Relaxed surfaces of Zr5Pd6Sn9 (Pnna)

Miller indices refer to the conventional cell with roughly a = 6.4 Å, b = 6.4 Å, c = 43.4 Å. A slab's termination, or an adsorbate's site, needn't be the most stable one. Unless it was free, the lattice is the bulk crystal's, which may come from another functional.

A (001) slab (24 Pd, 36 Sn and 20 Zr atoms), relaxed in r2SCAN:
80
Lattice="6.3695 0 0 0 6.3722 0 0 0 55.6187" pbc="T T F"
Sn 3.178 1.585 7.279
Sn 0.007 4.787 7.279
Sn 6.361 1.6 7.423
Sn 3.193 4.772 7.423
Pd 4.777 0 9.095
Pd 1.592 3.186 9.093
Sn 0 1.593 10.632
Zr 3.185 1.594 10.604
Zr 0 4.779 10.604
Sn 3.184 4.779 10.632
Pd 1.592 0 12.218
Pd 4.777 3.186 12.217
Zr 0 1.593 13.804
Sn 3.185 1.593 13.798
Sn 0 4.779 13.798
Zr 3.185 4.779 13.804
Pd 4.777 0 15.402
Pd 1.592 3.186 15.402
Sn 0 1.593 16.976
Zr 3.185 1.593 16.972
Zr 0 4.779 16.972
Sn 3.184 4.779 16.976
Pd 1.592 0 18.57
Pd 4.777 3.186 18.571
Zr 0 1.593 20.135
Zr 3.185 4.779 20.135
Sn 3.185 1.592 20.156
Sn -0.001 4.78 20.156
Pd 4.777 0 21.76
Pd 1.592 3.186 21.753
Zr 3.172 1.593 23.326
Sn 6.362 1.592 23.327
Zr 0.013 4.779 23.326
Sn 3.192 4.78 23.327
Pd 1.592 0 24.934
Pd 4.777 3.186 24.938
Sn 3.717 1.079 26.383
Sn 0.551 2.109 26.445
Sn 2.634 4.264 26.445
Sn 5.837 5.293 26.383
Sn 0.532 1.079 29.236
Sn 3.736 2.109 29.173
Sn 5.819 4.264 29.173
Sn 2.652 5.293 29.236
Pd 4.777 0 30.684
Pd 1.592 3.186 30.68
Sn 3.178 1.592 32.292
Zr 6.356 1.593 32.293
Sn 0.007 4.78 32.292
Zr 3.198 4.779 32.293
Pd 1.592 0 33.859
Pd 4.777 3.186 33.866
Sn 0.001 1.592 35.463
Zr 3.185 1.593 35.484
Zr 0 4.779 35.484
Sn 3.184 4.78 35.463
Pd 4.777 0 37.049
Pd 1.592 3.186 37.048
Zr 0 1.593 38.646
Sn 3.185 1.593 38.643
Sn 0 4.779 38.643
Zr 3.184 4.779 38.646
Pd 1.592 0 40.217
Pd 4.777 3.186 40.217
Sn 0 1.593 41.821
Zr 3.185 1.593 41.815
Zr 0 4.779 41.815
Sn 3.185 4.779 41.821
Pd 4.777 0 43.401
Pd 1.592 3.186 43.402
Zr 0 1.594 45.014
Sn 3.185 1.593 44.987
Sn 0 4.779 44.987
Zr 3.185 4.779 45.014
Pd 1.592 0 46.524
Pd 4.777 3.186 46.526
Sn 3.177 1.6 48.196
Sn 0.008 4.772 48.196
Sn 6.362 1.585 48.34
Sn 3.192 4.787 48.34

A (001) slab with CO added as an adsorbate (1 C, 1 O, 24 Pd, 36 Sn and 20 Zr atoms), relaxed in r2SCAN with the first 40 atoms held:
82
Lattice="6.3695 0 0 0 6.3722 0 0 0 55.6187" pbc="T T F"
Sn 3.178 1.585 6.029
Sn 0.007 4.787 6.029
Sn 6.362 1.599 6.172
Sn 3.193 4.773 6.172
Pd 4.777 0 7.845
Pd 1.592 3.186 7.843
Sn 0 1.593 9.382
Zr 3.185 1.594 9.354
Zr 0 4.779 9.354
Sn 3.184 4.779 9.382
Pd 1.592 0 10.968
Pd 4.777 3.186 10.967
Sn 3.185 1.593 12.548
Sn 0 4.779 12.548
Zr 0 1.593 12.554
Zr 3.185 4.779 12.554
Pd 4.777 0 14.152
Pd 1.592 3.186 14.152
Sn 0 1.593 15.726
Zr 3.185 1.593 15.722
Zr 0 4.779 15.722
Sn 3.184 4.779 15.726
Pd 1.592 0 17.32
Pd 4.777 3.186 17.321
Zr 0 1.593 18.885
Sn 3.185 1.592 18.906
Sn -0.001 4.78 18.906
Zr 3.185 4.779 18.885
Pd 4.777 0 20.51
Pd 1.592 3.186 20.503
Zr 3.172 1.593 22.076
Sn 6.362 1.592 22.077
Zr 0.013 4.779 22.076
Sn 3.192 4.78 22.077
Pd 1.592 0 23.685
Pd 4.777 3.186 23.689
Sn 3.717 1.079 25.133
Sn 5.837 5.293 25.133
Sn 0.551 2.109 25.195
Sn 2.634 4.264 25.195
Sn 3.719 2.119 27.924
Sn 5.812 4.279 27.928
Sn 0.514 1.097 27.991
Sn 2.65 5.302 27.987
Pd 4.764 0.015 29.442
Pd 1.58 3.203 29.439
Sn 3.165 1.61 31.047
Zr 6.345 1.613 31.049
Zr 3.181 4.796 31.05
Sn 6.363 4.798 31.048
Pd 1.577 0.021 32.615
Pd 4.762 3.206 32.622
Zr 3.168 1.616 34.241
Sn 6.355 1.614 34.22
Sn 3.169 4.802 34.22
Zr 6.353 4.801 34.241
Pd 4.76 0.024 35.807
Pd 1.575 3.21 35.807
Sn 3.168 1.618 37.401
Zr 6.352 1.618 37.405
Zr 3.167 4.805 37.405
Sn 6.352 4.804 37.401
Pd 1.574 0.027 38.976
Pd 4.759 3.213 38.976
Zr 3.166 1.621 40.572
Sn 6.351 1.62 40.581
Sn 3.166 4.807 40.581
Zr 6.35 4.807 40.572
Pd 4.758 0.028 42.161
Pd 1.573 3.214 42.161
Sn 3.167 1.623 43.737
Sn 6.348 4.806 43.739
Zr 6.348 1.623 43.776
Zr 3.166 4.807 43.776
Pd 1.573 0.03 45.277
Pd 4.756 3.215 45.299
Sn 3.155 1.619 46.911
Sn 6.349 4.819 46.915
Sn 6.353 1.618 47.169
Sn 3.156 4.814 47.171
C 4.933 3.348 50.322
O 4.271 2.669 50.932
